Relaxed structures from a DFT study of Hf(MeCp)2Me(OMe) adsorbed on bare Ru(0001)

They can include metastable forms and reference structures, such as a clean host or a free molecule. Learned potentials proposed many of the starting structures, and made any amorphous part.

A slab (C14H20HfORu100), relaxed in r2SCAN+rVV10 with the first 50 atoms held:
136
Lattice="13.485 0 0 -6.7425 11.6784 0 0 0 30" pbc="T T F"
Ru 0 1.557 5
Ru 2.697 1.557 5
Ru 5.394 1.557 5
Ru 8.091 1.557 5
Ru 10.788 1.557 5
Ru -1.349 3.893 5
Ru 1.349 3.893 5
Ru 4.045 3.893 5
Ru 6.742 3.893 5
Ru 9.44 3.893 5
Ru -2.697 6.229 5
Ru 0 6.229 5
Ru 2.697 6.229 5
Ru 5.394 6.229 5
Ru 8.091 6.229 5
Ru -4.045 8.564 5
Ru -1.349 8.564 5
Ru 1.349 8.564 5
Ru 4.045 8.564 5
Ru 6.742 8.564 5
Ru -5.394 10.9 5
Ru -2.697 10.9 5
Ru 0 10.9 5
Ru 2.697 10.9 5
Ru 5.394 10.9 5
Ru 1.349 0.779 7.126
Ru 4.045 0.779 7.126
Ru 6.742 0.779 7.126
Ru 9.44 0.779 7.126
Ru 12.136 0.779 7.126
Ru 0 3.114 7.126
Ru 2.697 3.114 7.126
Ru 5.394 3.114 7.126
Ru 8.091 3.114 7.126
Ru 10.788 3.114 7.126
Ru -1.349 5.45 7.126
Ru 1.349 5.45 7.126
Ru 4.045 5.45 7.126
Ru 6.742 5.45 7.126
Ru 9.44 5.45 7.126
Ru -2.697 7.786 7.126
Ru 0 7.786 7.126
Ru 2.697 7.786 7.126
Ru 5.394 7.786 7.126
Ru 8.091 7.786 7.126
Ru -4.045 10.121 7.126
Ru -1.349 10.121 7.126
Ru 1.349 10.121 7.126
Ru 4.045 10.121 7.126
Ru 6.742 10.121 7.126
Ru 0.001 1.549 9.246
Ru 2.697 1.556 9.245
Ru 8.086 1.556 9.243
Ru -1.351 3.894 9.229
Ru -2.704 6.234 9.245
Ru -1.35 8.566 9.246
Ru 5.394 1.555 9.252
Ru 10.792 1.558 9.256
Ru 1.349 3.891 9.251
Ru 4.047 3.892 9.255
Ru 6.74 3.892 9.258
Ru 9.44 3.897 9.255
Ru -0.005 6.229 9.253
Ru 2.7 6.23 9.258
Ru 5.395 6.231 9.251
Ru 8.089 6.23 9.262
Ru -4.044 8.567 9.255
Ru 1.349 8.565 9.256
Ru 4.049 8.565 9.252
Ru 6.742 8.565 9.253
Ru -5.391 10.9 9.255
Ru -2.695 10.901 9.254
Ru -0.002 10.901 9.253
Ru 2.695 10.9 9.259
Ru 5.394 10.9 9.262
Ru 12.149 0.719 11.314
Ru 1.379 0.758 11.301
Ru 4.045 0.782 11.309
Ru 6.739 0.776 11.306
Ru 9.414 0.751 11.297
Ru 0.024 3.122 11.335
Ru 2.723 3.107 11.3
Ru 5.392 3.114 11.307
Ru 8.055 3.109 11.298
Ru 10.752 3.093 11.337
Ru 4.046 5.446 11.309
Ru 6.745 5.447 11.307
Ru -1.328 5.466 11.349
Ru 1.399 5.478 11.286
Ru 9.392 5.487 11.309
Ru -2.698 7.815 11.303
Ru 0.004 7.808 11.3
Ru 2.696 7.786 11.308
Ru 5.396 7.785 11.306
Ru 8.098 7.786 11.308
Ru -4.045 10.121 11.305
Ru -1.345 10.119 11.309
Ru 1.35 10.115 11.307
Ru 4.044 10.125 11.307
Ru 6.748 10.126 11.309
C -1.315 2.561 13.39
C -2.467 4.581 13.433
C 10.839 3.139 13.491
C -0.311 3.615 13.458
C -1.053 4.92 13.452
H 12.374 1.536 13.692
H 0.744 3.471 13.675
H 10.241 5.275 13.742
H -0.652 5.872 13.8
H 9.627 1.416 13.934
H 8.749 2.952 13.972
C 9.705 2.474 14.214
H 2.848 3.31 14.313
H 1.833 5.773 14.42
H 9.851 2.526 15.3
C 2.665 3.116 15.375
C 1.526 5.454 15.411
H 2.206 2.129 15.466
Hf -0.663 4.214 15.763
H 3.645 3.064 15.856
C 1.835 4.196 15.994
H 12.163 0.499 16.109
H -2.41 6.439 16.107
H 10.152 4.937 16.195
H 0.364 7.197 16.166
C 0.765 6.208 16.332
O -1.185 2.52 16.432
C -2.39 5.412 16.488
C 12.247 1.216 16.931
C 1.251 4.184 17.287
H -0.335 0.984 17.505
C 0.59 5.423 17.494
H 11.377 1.101 17.583
H -2.397 5.479 17.581
H 1.297 3.363 17.989
H 0.043 5.712 18.378

A slab (C14H20HfORu100), relaxed in r2SCAN+rVV10 with the first 50 atoms held:
136
Lattice="13.485 0 0 -6.7425 11.6784 0 0 0 30" pbc="T T F"
Ru 0 1.557 5
Ru 2.697 1.557 5
Ru 5.394 1.557 5
Ru 8.091 1.557 5
Ru 10.788 1.557 5
Ru -1.349 3.893 5
Ru 1.349 3.893 5
Ru 4.045 3.893 5
Ru 6.742 3.893 5
Ru 9.44 3.893 5
Ru -2.697 6.229 5
Ru 0 6.229 5
Ru 2.697 6.229 5
Ru 5.394 6.229 5
Ru 8.091 6.229 5
Ru -4.045 8.564 5
Ru -1.349 8.564 5
Ru 1.349 8.564 5
Ru 4.045 8.564 5
Ru 6.742 8.564 5
Ru -5.394 10.9 5
Ru -2.697 10.9 5
Ru 0 10.9 5
Ru 2.697 10.9 5
Ru 5.394 10.9 5
Ru 1.349 0.779 7.126
Ru 4.045 0.779 7.126
Ru 6.742 0.779 7.126
Ru 9.44 0.779 7.126
Ru 12.136 0.779 7.126
Ru 0 3.114 7.126
Ru 2.697 3.114 7.126
Ru 5.394 3.114 7.126
Ru 8.091 3.114 7.126
Ru 10.788 3.114 7.126
Ru -1.349 5.45 7.126
Ru 1.349 5.45 7.126
Ru 4.045 5.45 7.126
Ru 6.742 5.45 7.126
Ru 9.44 5.45 7.126
Ru -2.697 7.786 7.126
Ru 0 7.786 7.126
Ru 2.697 7.786 7.126
Ru 5.394 7.786 7.126
Ru 8.091 7.786 7.126
Ru -4.045 10.121 7.126
Ru -1.349 10.121 7.126
Ru 1.349 10.121 7.126
Ru 4.045 10.121 7.126
Ru 6.742 10.121 7.126
Ru -0.008 1.564 9.24
Ru 2.7 1.558 9.245
Ru 1.346 3.898 9.243
Ru 4.043 8.565 9.245
Ru -5.392 10.893 9.237
Ru 5.386 10.902 9.244
Ru 5.397 1.556 9.262
Ru 8.091 1.558 9.251
Ru 10.784 1.559 9.264
Ru -1.348 3.897 9.255
Ru 4.046 3.895 9.255
Ru 6.744 3.892 9.252
Ru 9.438 3.894 9.252
Ru -2.696 6.23 9.255
Ru 0.003 6.229 9.253
Ru 2.696 6.229 9.253
Ru 5.392 6.228 9.255
Ru 8.092 6.227 9.261
Ru -4.041 8.571 9.252
Ru -1.351 8.566 9.251
Ru 1.348 8.561 9.253
Ru 6.745 8.567 9.255
Ru -2.7 10.892 9.254
Ru 0 10.899 9.257
Ru 2.693 10.898 9.255
Ru 1.374 0.802 11.297
Ru 4.095 0.795 11.291
Ru 6.745 0.774 11.309
Ru 9.443 0.774 11.308
Ru 12.084 0.805 11.301
Ru 2.706 3.143 11.293
Ru 5.392 3.115 11.306
Ru 8.093 3.115 11.305
Ru 10.795 3.113 11.308
Ru -0.007 3.151 11.299
Ru -1.347 5.449 11.306
Ru 1.351 5.444 11.311
Ru 4.048 5.449 11.308
Ru 6.739 5.449 11.305
Ru 9.446 5.444 11.304
Ru 8.094 7.738 11.291
Ru -2.672 7.772 11.301
Ru 0 7.786 11.307
Ru 2.702 7.785 11.308
Ru 5.373 7.768 11.296
Ru -1.323 10.113 11.306
Ru 1.347 10.12 11.306
Ru 4.009 10.107 11.301
Ru 6.734 10.093 11.343
Ru -4.038 10.118 11.427
C -6.523 11.478 13.283
C 1.546 0.455 13.41
H 12.76 0.315 13.47
C 7.148 10.034 13.485
C -4.891 9.782 13.624
C -4.215 11.043 13.567
H 1.704 1.469 13.776
H 8.662 7.635 13.844
H 6.397 9.377 13.91
H -3.21 11.207 13.93
H -3.278 8.448 14.122
C -4.356 8.536 14.264
H -0.291 2.698 14.61
H 11.307 0.84 15.043
H -4.575 8.547 15.338
C -0.395 2.1 15.508
C 12.097 1.114 15.731
Hf -5.958 11.56 15.68
H 3.337 1.128 15.962
H -3.296 11.079 16.312
C 2.829 0.295 16.461
H 6.316 8.064 16.529
O 7.289 9.871 16.526
C 0.423 2.155 16.658
H 1.28 2.796 16.799
C 12.301 0.576 17.022
C 6.71 8.811 17.225
H 2.839 0.509 17.533
H 4.968 11.474 17.482
C -0.061 1.213 17.605
H 7.458 8.33 17.861
H 5.887 9.162 17.859
C 0.466 0.978 18.983
H 1.461 1.406 19.104
H -6.22 11.592 19.22
H -0.189 1.446 19.723

A slab (C14H20HfORu100), relaxed in r2SCAN+rVV10 with the first 50 atoms held:
136
Lattice="13.485 0 0 -6.7425 11.6784 0 0 0 30" pbc="T T F"
Ru 0 1.557 5
Ru 2.697 1.557 5
Ru 5.394 1.557 5
Ru 8.091 1.557 5
Ru 10.788 1.557 5
Ru -1.349 3.893 5
Ru 1.349 3.893 5
Ru 4.045 3.893 5
Ru 6.742 3.893 5
Ru 9.44 3.893 5
Ru -2.697 6.229 5
Ru 0 6.229 5
Ru 2.697 6.229 5
Ru 5.394 6.229 5
Ru 8.091 6.229 5
Ru -4.045 8.564 5
Ru -1.349 8.564 5
Ru 1.349 8.564 5
Ru 4.045 8.564 5
Ru 6.742 8.564 5
Ru -5.394 10.9 5
Ru -2.697 10.9 5
Ru 0 10.9 5
Ru 2.697 10.9 5
Ru 5.394 10.9 5
Ru 1.349 0.779 7.126
Ru 4.045 0.779 7.126
Ru 6.742 0.779 7.126
Ru 9.44 0.779 7.126
Ru 12.136 0.779 7.126
Ru 0 3.114 7.126
Ru 2.697 3.114 7.126
Ru 5.394 3.114 7.126
Ru 8.091 3.114 7.126
Ru 10.788 3.114 7.126
Ru -1.349 5.45 7.126
Ru 1.349 5.45 7.126
Ru 4.045 5.45 7.126
Ru 6.742 5.45 7.126
Ru 9.44 5.45 7.126
Ru -2.697 7.786 7.126
Ru 0 7.786 7.126
Ru 2.697 7.786 7.126
Ru 5.394 7.786 7.126
Ru 8.091 7.786 7.126
Ru -4.045 10.121 7.126
Ru -1.349 10.121 7.126
Ru 1.349 10.121 7.126
Ru 4.045 10.121 7.126
Ru 6.742 10.121 7.126
Ru 6.74 3.895 9.249
Ru 0 6.229 9.243
Ru 8.09 6.228 9.249
Ru -4.044 8.562 9.249
Ru 6.744 8.563 9.249
Ru -2.693 10.899 9.249
Ru -0.009 1.554 9.277
Ru 2.693 1.555 9.251
Ru 5.394 1.557 9.251
Ru 8.088 1.557 9.254
Ru 10.795 1.555 9.261
Ru -1.352 3.891 9.255
Ru 1.351 3.893 9.254
Ru 4.047 3.89 9.252
Ru 9.44 3.891 9.254
Ru -2.696 6.232 9.255
Ru 2.694 6.23 9.26
Ru 5.395 6.23 9.251
Ru -1.35 8.566 9.252
Ru 1.348 8.566 9.251
Ru 4.045 8.561 9.258
Ru -5.395 10.902 9.252
Ru 0 10.898 9.251
Ru 2.694 10.9 9.254
Ru 5.397 10.909 9.258
Ru 1.385 0.748 11.298
Ru 4.046 0.774 11.307
Ru 6.736 0.778 11.304
Ru 9.403 0.795 11.3
Ru 0.011 3.144 11.335
Ru 2.737 3.119 11.296
Ru 5.398 3.11 11.306
Ru 8.086 3.121 11.3
Ru 10.746 3.135 11.298
Ru 6.745 5.45 11.306
Ru 9.441 5.446 11.304
Ru -1.373 5.48 11.294
Ru 1.369 5.474 11.294
Ru 4.048 5.452 11.304
Ru -2.696 7.787 11.308
Ru 0.002 7.785 11.308
Ru 2.69 7.778 11.307
Ru 5.4 7.766 11.297
Ru 8.092 7.787 11.307
Ru -4.039 10.119 11.304
Ru -1.346 10.122 11.307
Ru 1.333 10.115 11.304
Ru 4.034 10.104 11.305
Ru 6.779 10.091 11.285
Ru 12.13 0.748 11.388
H 0.702 2.75 13.2
H -0.893 3.744 13.328
H 3.928 10.513 13.376
O 12.009 0.419 13.626
H 9.432 0.835 13.708
C 0.006 3.36 13.844
H 5.637 10.053 13.755
H 1.857 0.173 13.953
H 2.786 2.823 14.021
C 4.849 10.79 13.952
H 10.294 3.632 14.147
H 0.581 4.211 14.208
H 8.18 1.51 14.726
C 9.148 1.006 14.759
C 1.469 0.488 14.917
H 4.543 10.714 15.005
Hf -0.78 1.685 15.095
C 2.751 2.734 15.113
C 10.597 3.123 15.056
H 9.013 0.034 15.233
H 3.756 2.436 15.424
C 10.154 1.847 15.462
H 2.547 3.72 15.532
H 7.01 10.407 15.55
C 1.764 1.715 15.564
C -6.11 11.401 15.759
H -1.535 4.606 16.025
C -2.018 3.641 16.052
C 10.806 1.546 16.686
C 1.055 1.718 16.789
C 0.366 0.482 16.918
C 11.583 2.675 17.068
H 10.66 0.647 17.268
H 1.079 2.514 17.518
H 13.252 0.172 17.76
H -1.327 2.768 17.976

A slab (C14H20HfORu100), relaxed in r2SCAN+rVV10 with the first 50 atoms held:
136
Lattice="13.485 0 0 -6.7425 11.6784 0 0 0 30" pbc="T T F"
Ru 0 1.557 5
Ru 2.697 1.557 5
Ru 5.394 1.557 5
Ru 8.091 1.557 5
Ru 10.788 1.557 5
Ru -1.349 3.893 5
Ru 1.349 3.893 5
Ru 4.045 3.893 5
Ru 6.742 3.893 5
Ru 9.44 3.893 5
Ru -2.697 6.229 5
Ru 0 6.229 5
Ru 2.697 6.229 5
Ru 5.394 6.229 5
Ru 8.091 6.229 5
Ru -4.045 8.564 5
Ru -1.349 8.564 5
Ru 1.349 8.564 5
Ru 4.045 8.564 5
Ru 6.742 8.564 5
Ru -5.394 10.9 5
Ru -2.697 10.9 5
Ru 0 10.9 5
Ru 2.697 10.9 5
Ru 5.394 10.9 5
Ru 1.349 0.779 7.126
Ru 4.045 0.779 7.126
Ru 6.742 0.779 7.126
Ru 9.44 0.779 7.126
Ru 12.136 0.779 7.126
Ru 0 3.114 7.126
Ru 2.697 3.114 7.126
Ru 5.394 3.114 7.126
Ru 8.091 3.114 7.126
Ru 10.788 3.114 7.126
Ru -1.349 5.45 7.126
Ru 1.349 5.45 7.126
Ru 4.045 5.45 7.126
Ru 6.742 5.45 7.126
Ru 9.44 5.45 7.126
Ru -2.697 7.786 7.126
Ru 0 7.786 7.126
Ru 2.697 7.786 7.126
Ru 5.394 7.786 7.126
Ru 8.091 7.786 7.126
Ru -4.045 10.121 7.126
Ru -1.349 10.121 7.126
Ru 1.349 10.121 7.126
Ru 4.045 10.121 7.126
Ru 6.742 10.121 7.126
Ru 0.008 1.556 9.247
Ru 5.395 1.552 9.214
Ru 10.786 1.559 9.242
Ru 4.051 3.898 9.223
Ru 2.692 6.23 9.25
Ru -4.051 8.56 9.242
Ru -1.354 8.56 9.248
Ru 1.352 8.569 9.246
Ru 4.048 8.569 9.248
Ru 6.746 8.566 9.245
Ru 0.003 10.894 9.228
Ru 2.694 1.559 9.251
Ru 8.083 1.558 9.264
Ru -1.344 3.888 9.251
Ru 1.352 3.891 9.257
Ru 6.745 3.888 9.284
Ru 9.442 3.894 9.267
Ru -2.697 6.232 9.256
Ru 0 6.224 9.255
Ru 5.398 6.231 9.259
Ru 8.082 6.228 9.271
Ru -5.394 10.908 9.256
Ru -2.701 10.896 9.258
Ru 2.699 10.898 9.26
Ru 5.392 10.899 9.251
Ru 6.722 0.745 11.338
Ru 1.344 0.762 11.301
Ru 4.023 0.774 11.284
Ru 9.486 0.758 11.285
Ru 12.134 0.777 11.307
Ru -0.009 3.113 11.301
Ru 5.404 3.081 11.294
Ru 10.857 3.095 11.287
Ru -1.329 5.455 11.296
Ru 1.327 5.468 11.297
Ru 4.024 5.479 11.278
Ru 9.459 5.476 11.327
Ru 0.008 7.74 11.29
Ru -2.686 7.804 11.292
Ru 2.7 7.784 11.295
Ru 5.374 7.825 11.29
Ru 8.093 7.832 11.291
Ru -4.051 10.112 11.303
Ru -1.359 10.101 11.334
Ru 1.346 10.121 11.344
Ru 4.052 10.125 11.306
Ru 6.747 10.133 11.3
Ru 2.743 3.128 11.364
Ru 8.105 3.098 11.389
Ru 6.682 5.501 11.379
H 9.231 2.661 12.994
C -0.067 10.794 13.004
H 8.71 5.958 13.162
H 2.408 3.149 13.258
H 6.575 0.137 13.424
H -0.951 10.223 13.396
O 6.176 5.535 13.533
H 0.834 10.321 13.459
H 10.299 5.167 13.595
C 8.484 2.999 13.777
C 3.367 3.131 13.85
H 3.862 0.951 13.871
Hf 6.051 3.539 13.855
H 3.455 6.123 13.851
H 5.486 7.45 13.889
C 9.3 5.436 13.972
C 3.981 1.934 14.318
C 6.191 6.717 14.309
H 7.187 7.17 14.306
H 7.798 0.998 14.517
C 8.592 4.242 14.469
C 7.875 2.059 14.681
H 2.029 5.531 14.668
C 3.12 5.559 14.732
H 9.436 6.208 14.73
C 3.669 4.175 14.767
H 5.894 6.492 15.339
C 4.67 2.228 15.497
H 3.4 6.12 15.624
C 7.947 4.099 15.706
C 4.503 3.622 15.77
C 7.558 2.746 15.857
H 5.191 1.51 16.107
H 7.824 4.881 16.442
H 4.852 4.146 16.649
H 7.105 2.325 16.74

The free adsorbate (C14H20HfO), relaxed in r2SCAN+rVV10:
36
C14H20HfO
Hf -0.084 0.313 0.027
C 2.227 1.272 -0.198
C 2.344 0.196 0.713
C 3.13 -1.057 0.5
C 1.614 0.555 1.876
C 1.061 1.84 1.682
C 1.432 2.284 0.395
H 2.678 1.31 -1.178
H 2.662 -1.913 0.986
H 4.137 -0.954 0.913
H 3.233 -1.284 -0.562
H 1.486 -0.062 2.753
H 0.442 2.376 2.382
H 1.16 3.227 -0.055
C -0.626 -0.819 -2.168
C -1.854 -0.295 -1.708
C -3.048 -1.088 -1.293
C -1.735 1.12 -1.724
C -0.45 1.462 -2.195
C 0.247 0.256 -2.455
H -0.38 -1.868 -2.233
H -3.772 -0.465 -0.769
H -2.765 -1.909 -0.631
H -3.55 -1.52 -2.163
H -2.505 1.811 -1.417
H -0.061 2.461 -2.318
H 1.252 0.168 -2.839
C -1.767 1.151 1.272
H -2.716 0.675 1.006
H -1.584 0.936 2.33
H -1.913 2.233 1.185
C -0.048 -2.51 1.606
O -0.278 -1.499 0.684
H -0.974 -2.756 2.138
H 0.701 -2.225 2.357
H 0.304 -3.42 1.104

A slab (C14H20HfORu100), relaxed in rev-vdW-DF2 with the first 50 atoms held:
136
Lattice="13.5565 0 0 -6.7782 11.7403 0 0 0 30.159" pbc="T T F"
Ru 0 1.565 5.027
Ru 2.711 1.565 5.027
Ru 5.423 1.565 5.027
Ru 8.134 1.565 5.027
Ru 10.845 1.565 5.027
Ru -1.356 3.914 5.027
Ru 1.356 3.914 5.027
Ru 4.066 3.914 5.027
Ru 6.778 3.914 5.027
Ru 9.49 3.914 5.027
Ru -2.711 6.262 5.027
Ru 0 6.262 5.027
Ru 2.711 6.262 5.027
Ru 5.423 6.262 5.027
Ru 8.134 6.262 5.027
Ru -4.066 8.609 5.027
Ru -1.356 8.609 5.027
Ru 1.356 8.609 5.027
Ru 4.066 8.609 5.027
Ru 6.778 8.609 5.027
Ru -5.423 10.958 5.027
Ru -2.711 10.958 5.027
Ru 0 10.958 5.027
Ru 2.711 10.958 5.027
Ru 5.423 10.958 5.027
Ru 1.356 0.783 7.164
Ru 4.066 0.783 7.164
Ru 6.778 0.783 7.164
Ru 9.49 0.783 7.164
Ru 12.2 0.783 7.164
Ru 0 3.131 7.164
Ru 2.711 3.131 7.164
Ru 5.423 3.131 7.164
Ru 8.134 3.131 7.164
Ru 10.845 3.131 7.164
Ru -1.356 5.479 7.164
Ru 1.356 5.479 7.164
Ru 4.066 5.479 7.164
Ru 6.778 5.479 7.164
Ru 9.49 5.479 7.164
Ru -2.711 7.827 7.164
Ru 0 7.827 7.164
Ru 2.711 7.827 7.164
Ru 5.423 7.827 7.164
Ru 8.134 7.827 7.164
Ru -4.066 10.175 7.164
Ru -1.356 10.175 7.164
Ru 1.356 10.175 7.164
Ru 4.066 10.175 7.164
Ru 6.778 10.175 7.164
Ru -0.001 1.556 9.292
Ru 2.713 1.563 9.291
Ru 5.421 1.564 9.3
Ru 8.132 1.564 9.293
Ru 10.843 1.562 9.298
Ru -1.363 3.921 9.287
Ru 1.357 3.915 9.293
Ru 4.07 3.912 9.302
Ru 6.777 3.913 9.305
Ru 9.495 3.912 9.3
Ru -2.712 6.262 9.295
Ru -0.006 6.265 9.297
Ru 2.712 6.264 9.306
Ru 5.423 6.264 9.299
Ru 8.133 6.262 9.308
Ru -4.067 8.612 9.303
Ru -1.357 8.608 9.294
Ru 1.353 8.609 9.304
Ru 4.069 8.609 9.3
Ru 6.777 8.61 9.301
Ru -5.42 10.957 9.304
Ru -2.711 10.96 9.301
Ru -0.003 10.959 9.301
Ru 2.708 10.956 9.304
Ru 5.422 10.956 9.311
Ru 1.4 5.513 11.346
Ru 12.194 0.73 11.368
Ru 1.382 0.761 11.361
Ru 4.062 0.787 11.373
Ru 6.777 0.782 11.367
Ru 9.457 0.756 11.36
Ru 0.021 3.134 11.355
Ru 2.741 3.124 11.356
Ru 5.421 3.13 11.368
Ru 8.111 3.128 11.359
Ru 10.827 3.108 11.431
Ru 4.067 5.474 11.367
Ru 6.779 5.478 11.365
Ru 9.455 5.514 11.35
Ru 2.709 7.828 11.369
Ru 5.424 7.826 11.366
Ru 8.137 7.83 11.369
Ru -2.713 7.851 11.363
Ru -0.001 7.85 11.366
Ru -4.067 10.175 11.367
Ru -1.354 10.174 11.368
Ru 1.355 10.171 11.366
Ru 4.063 10.176 11.369
Ru 6.782 10.179 11.369
Ru -1.36 5.486 11.475
C 12.001 2.639 13.467
C -0.315 3.425 13.495
C -0.723 4.868 13.525
C 10.853 3.516 13.59
C -2.177 4.9 13.57
H 0.682 3.02 13.708
H 11.97 1.591 13.785
H -0.064 5.697 13.822
H -2.745 5.736 13.978
H 8.753 3.768 14.068
H 9.343 2.092 14.189
H 2.441 4.594 14.309
C 9.614 3.144 14.364
H 2.414 1.857 14.612
C 2.077 4.541 15.339
H 9.78 3.281 15.449
C 2.428 1.981 15.707
Hf -0.371 4.085 15.833
H 1.542 6.669 15.774
H 3.463 1.787 16.029
H 1.794 1.198 16.149
C 1.998 3.355 16.127
C 1.613 5.636 16.111
H 11.818 0.557 16.273
H -1.487 6.675 16.313
H -2.767 5.441 16.406
O -1.242 2.543 16.528
C -1.717 5.658 16.673
C 12.03 1.283 17.077
C 1.473 3.737 17.396
C 1.234 5.142 17.385
H 12.884 0.913 17.669
H 11.147 1.349 17.733
H -1.67 5.687 17.775
H 1.284 3.062 18.23
H 0.832 5.73 18.206

A slab (C14H20HfORu100), relaxed in vdW-DF2 with the first 50 atoms held:
136
Lattice="13.9732 0 0 -6.9866 12.1011 0 0 0 31.086" pbc="T T F"
Ru 0 1.613 5.181
Ru 2.795 1.613 5.181
Ru 5.589 1.613 5.181
Ru 8.384 1.613 5.181
Ru 11.178 1.613 5.181
Ru -1.398 4.034 5.181
Ru 1.398 4.034 5.181
Ru 4.191 4.034 5.181
Ru 6.986 4.034 5.181
Ru 9.782 4.034 5.181
Ru -2.795 6.455 5.181
Ru 0 6.455 5.181
Ru 2.795 6.455 5.181
Ru 5.589 6.455 5.181
Ru 8.384 6.455 5.181
Ru -4.191 8.874 5.181
Ru -1.398 8.874 5.181
Ru 1.398 8.874 5.181
Ru 4.191 8.874 5.181
Ru 6.986 8.874 5.181
Ru -5.589 11.295 5.181
Ru -2.795 11.295 5.181
Ru 0 11.295 5.181
Ru 2.795 11.295 5.181
Ru 5.589 11.295 5.181
Ru 1.398 0.807 7.384
Ru 4.191 0.807 7.384
Ru 6.986 0.807 7.384
Ru 9.782 0.807 7.384
Ru 12.575 0.807 7.384
Ru 0 3.227 7.384
Ru 2.795 3.227 7.384
Ru 5.589 3.227 7.384
Ru 8.384 3.227 7.384
Ru 11.178 3.227 7.384
Ru -1.398 5.647 7.384
Ru 1.398 5.647 7.384
Ru 4.191 5.647 7.384
Ru 6.986 5.647 7.384
Ru 9.782 5.647 7.384
Ru -2.795 8.068 7.384
Ru 0 8.068 7.384
Ru 2.795 8.068 7.384
Ru 5.589 8.068 7.384
Ru 8.384 8.068 7.384
Ru -4.191 10.487 7.384
Ru -1.398 10.487 7.384
Ru 1.398 10.487 7.384
Ru 4.191 10.487 7.384
Ru 6.986 10.487 7.384
Ru -0.003 1.618 9.596
Ru 2.792 1.615 9.581
Ru 5.586 1.615 9.587
Ru 8.378 1.614 9.585
Ru 11.174 1.618 9.585
Ru -1.4 4.037 9.59
Ru 1.392 4.032 9.596
Ru 4.188 4.034 9.588
Ru 6.983 4.036 9.586
Ru 9.78 4.032 9.595
Ru -2.795 6.456 9.595
Ru -0.006 6.456 9.585
Ru 2.789 6.455 9.591
Ru 5.586 6.457 9.585
Ru 8.381 6.456 9.586
Ru -4.196 8.876 9.586
Ru -1.401 8.878 9.585
Ru 1.393 8.878 9.587
Ru 4.19 8.874 9.584
Ru 6.982 8.874 9.585
Ru -5.592 11.297 9.587
Ru -2.797 11.296 9.587
Ru -0.004 11.297 9.588
Ru 2.79 11.296 9.586
Ru 5.585 11.297 9.589
Ru 1.406 0.788 11.708
Ru 4.187 0.809 11.715
Ru 6.983 0.809 11.716
Ru 9.772 0.804 11.713
Ru 12.565 0.771 11.701
Ru -0.001 3.218 11.741
Ru 2.813 3.226 11.71
Ru 5.586 3.229 11.714
Ru 8.373 3.223 11.714
Ru 11.153 3.225 11.716
Ru 4.189 5.649 11.714
Ru 6.983 5.648 11.713
Ru -1.418 5.68 11.716
Ru 1.423 5.672 11.702
Ru 9.761 5.658 11.708
Ru -2.799 8.078 11.714
Ru -0.002 8.078 11.712
Ru 2.788 8.07 11.714
Ru 5.586 8.068 11.713
Ru 8.382 8.069 11.714
Ru -4.196 10.491 11.714
Ru -1.401 10.489 11.716
Ru 1.395 10.49 11.714
Ru 4.187 10.491 11.713
Ru 6.984 10.49 11.713
H 0.419 2.472 14.382
C -0.34 3.219 14.551
H 0.798 5.162 14.566
C -0.139 4.637 14.681
H 11.778 1.987 14.8
C 12.24 2.964 14.785
H 9.692 5.184 14.82
H 2.733 3.437 14.851
C -1.393 5.223 15.005
C -2.385 4.189 15.074
H 9.561 3.466 15.206
H -1.573 6.274 15.173
H 2.444 1.752 15.317
C 10.13 4.375 15.414
C 2.801 2.721 15.676
H 3.866 2.607 15.905
H 9.989 4.63 16.468
H 10.716 1.233 16.93
C 2.052 3.183 16.902
H 2.341 5.397 16.871
Hf -0.56 3.745 17.065
C 1.963 4.521 17.38
H 1.34 1.27 17.81
O 12.149 2.463 17.795
H -2.487 5.754 17.776
C 11.152 1.459 17.91
C 1.43 2.344 17.876
H -0.898 6.519 17.878
C -1.448 5.594 18.084
H 11.584 0.543 18.323
H 10.356 1.805 18.576
C 1.329 4.506 18.656
C 1.001 3.159 18.967
H -1.449 5.448 19.17
H 1.132 5.366 19.275
H 0.499 2.814 19.857
